Relaxed point defects in Ga3AlSb4 (P-43m)

Each is one defect in a periodic cell, named by the atoms that it adds and removes. Nearby atoms may have rearranged, and its site needn't be the most stable one. Unless it was free, the lattice is the bulk crystal's, which may come from another functional.

One interstitial H atom (Al6Ga18HSb24, charge +1), loosely relaxed in r2SCAN+rVV10:
49
Lattice="-6.119 -6.119 6.119 -6.119 6.119 6.119 -6.119 0 -12.238" pbc="T T T"
Sb -7.662 1.558 -7.659
Ga -9.128 -2.93 -6.208
Al -6.115 0.052 -6.108
Ga -9.201 3.069 -6.128
Sb -10.914 -4.285 -4.793
Sb -7.642 -1.494 -4.577
Sb -10.7 1.552 -4.582
H -9.808 -5.115 -3.663
Ga -6.091 -3.028 -3.078
Ga -9.174 0.03 -3.055
Ga -12.25 3.062 -3.08
Ga -12.332 -2.924 -3.011
Ga -3.047 0.018 -3.046
Sb -7.583 -4.528 -1.476
Sb -10.696 -1.494 -1.524
Sb -4.587 -1.5 -1.532
Sb -13.771 1.555 -1.534
Sb -7.654 1.56 -1.532
Sb -10.747 4.565 -1.497
Ga -9.187 -3.032 0.012
Al -6.123 0.025 -0.001
Al -12.222 0.05 0.009
Ga -9.165 3.074 0.022
Sb -10.68 -4.568 1.545
Sb -13.729 -1.559 1.494
Sb -7.662 -1.499 1.531
Sb -1.55 -1.519 1.543
Sb -10.684 1.552 1.549
Sb -4.592 1.567 1.521
Sb -7.648 4.614 1.542
Ga -3.066 0.048 3.03
Ga -12.213 -3.06 3.073
Ga -6.137 -3.022 3.05
Ga -9.17 0.022 3.073
Ga -6.127 3.072 3.052
Ga -15.032 -0.233 3.32
Sb -4.605 -1.463 4.544
Sb -7.65 -4.547 4.591
Sb -10.701 -1.508 4.584
Sb -7.656 1.568 4.587
Ga -9.191 -3.033 6.114
Al -6.126 0.04 6.119
Ga -9.188 3.086 6.11
Al -6.15 6.084 6.092
Al -12.198 0.012 6.16
Sb -7.705 -1.46 7.638
Sb -10.705 1.584 7.668
Ga -9.208 0.053 9.188
Sb -10.7 -1.521 10.69

One interstitial H atom (Al6Ga18HSb24, charge -1), loosely relaxed in r2SCAN+rVV10:
49
Lattice="-6.119 -6.119 6.119 -6.119 6.119 6.119 -6.119 0 -12.238" pbc="T T T"
Sb -7.624 1.521 -7.694
Al -12.218 -6.083 -6.122
Ga -9.136 -3.09 -6.149
Al -6.152 -0.01 -6.089
Ga -9.172 2.998 -6.146
Sb -10.67 -4.576 -4.574
Sb -13.745 -1.575 -4.602
Sb -7.676 -1.549 -4.559
Sb -10.679 1.494 -4.58
Ga -3.044 -0.019 -3.073
Ga -6.091 2.992 -3.059
Ga -12.212 3.067 -3.113
Ga -12.155 -3.015 -3.01
Ga -9.25 -0.094 -2.981
Sb -13.801 1.56 -1.676
Sb -7.684 -4.58 -1.568
Sb -16.804 -1.532 -1.525
Sb -4.594 -1.509 -1.534
Sb -7.651 1.494 -1.547
Sb -10.735 4.56 -1.499
Sb -10.894 -1.379 -1.345
Ga -9.236 -3.014 -0.08
Al -6.114 0.007 0.022
Ga -9.132 3.057 -0.016
Al -12.67 0.432 0.418
H -13.603 1.391 1.335
Sb -10.666 -4.602 1.506
Sb -7.644 -1.572 1.509
Sb -4.563 1.541 1.535
Sb -7.616 4.588 1.519
Sb -13.803 -1.65 1.572
Sb -10.589 1.561 1.573
Ga -6.09 -3.055 3.043
Ga -3.046 -0.019 3.044
Ga -12.216 3.036 3.038
Ga -15.312 -0.064 3.063
Ga -9.131 -0.038 3.063
Ga -6.097 3.062 3.065
Sb -7.635 -4.584 4.553
Sb -10.709 -1.539 4.572
Sb -4.58 -1.526 4.581
Sb -7.639 1.531 4.581
Ga -9.169 -3.066 6.092
Al -12.25 0.031 6.086
Al -6.115 -0.002 6.117
Ga -9.176 3.076 6.087
Sb -10.691 1.532 7.617
Sb -7.636 4.593 7.61
Ga -9.184 -0.041 9.116

One interstitial H atom (Al12Ga36HSb48, atomic moments summing to 0.5 μB), relaxed in r2SCAN+rVV10:
97
Lattice="6.119 12.238 6.119 6.119 6.119 -12.238 -6.119 12.238 -6.119" pbc="T T T"
Ga -0.007 15.294 -15.289
Sb 4.577 13.761 -13.758
Sb 1.511 16.835 -13.764
Sb 4.58 26.005 -13.774
Ga 3.062 21.4 -12.252
Ga 3.056 9.181 -12.233
Al 6.1 12.227 -12.211
Ga 3.054 15.3 -12.243
Al 6.116 18.349 -12.234
Al -0.021 18.369 -12.238
Al 6.106 24.465 -12.232
Sb 4.557 10.702 -10.674
Sb 1.536 13.773 -10.717
Sb -1.547 16.831 -10.708
Sb 4.578 16.82 -10.704
Sb 1.535 19.888 -10.711
Sb 7.648 19.892 -10.707
Sb 4.571 22.933 -10.709
Sb 7.63 26.003 -10.7
Ga 3.058 6.123 -9.174
Ga -0.013 9.197 -9.154
Ga 6.127 9.171 -9.184
Ga 0.01 15.304 -9.205
Ga 6.125 15.299 -9.181
Ga 3.058 18.351 -9.178
Ga 9.176 18.358 -9.173
Ga 0.005 21.403 -9.179
Ga 6.116 21.413 -9.181
Ga 3.056 24.472 -9.181
Ga 9.173 24.475 -9.177
Ga 3.037 12.246 -9.149
Sb 4.568 7.68 -7.657
Sb 7.651 10.708 -7.655
Sb -1.567 13.795 -7.72
Sb 4.596 13.78 -7.655
Sb 1.528 16.821 -7.657
Sb 4.587 19.887 -7.657
Sb 10.7 19.897 -7.65
Sb 1.533 22.938 -7.659
Sb 7.648 22.944 -7.658
Sb 4.579 26.006 -7.652
Sb 1.478 10.76 -7.608
Sb 7.65 16.832 -7.647
Ga 3.035 9.204 -6.115
Al 6.118 12.234 -6.114
Ga -3.066 15.293 -6.137
Ga 3.085 15.313 -6.131
Ga 9.179 15.295 -6.119
Al 12.23 18.349 -6.119
Al -0.002 18.35 -6.117
Al 6.126 18.368 -6.106
Ga 3.056 21.403 -6.126
Al 6.114 24.468 -6.117
Al -0.106 12.324 -6.017
H -1.07 13.39 -5.023
Sb 1.535 7.649 -4.587
Sb -1.565 10.635 -4.559
Sb 4.589 10.7 -4.578
Sb -4.584 13.761 -4.6
Sb 1.598 13.796 -4.56
Sb 7.65 13.776 -4.588
Sb -1.528 16.808 -4.596
Sb 4.591 16.834 -4.581
Sb 10.697 16.824 -4.58
Sb 1.527 19.894 -4.587
Sb 7.649 19.917 -4.566
Sb 4.571 22.935 -4.595
Ga -0.006 3.062 -3.055
Ga 3.053 6.115 -3.051
Ga -3.064 12.216 -3.063
Ga 0.022 15.294 -3.056
Ga 6.121 15.294 -3.058
Ga -3.055 18.343 -3.067
Ga 3.056 18.355 -3.06
Ga -0.008 21.41 -3.059
Ga 3.034 24.459 -3.085
Ga 0.007 9.142 -3.039
Ga 3.085 12.221 -3.035
Sb 1.512 4.6 -1.527
Sb 4.584 7.654 -1.534
Sb 1.528 10.702 -1.536
Sb -1.522 13.759 -1.549
Sb 4.593 13.78 -1.521
Sb 1.532 16.837 -1.526
Sb 7.651 16.826 -1.535
Sb 4.579 19.883 -1.535
Sb 1.527 22.939 -1.536
Ga 3.057 9.175 0
Al 6.118 12.222 0.001
Ga 3.055 15.299 0.004
Ga 9.177 15.293 -0.001
Al 6.114 18.35 0.006
Ga 3.036 21.384 -0.007
Sb 1.534 7.652 1.532
Sb 4.575 10.704 1.536
Sb 7.635 13.781 1.523
Sb 4.575 16.824 1.537
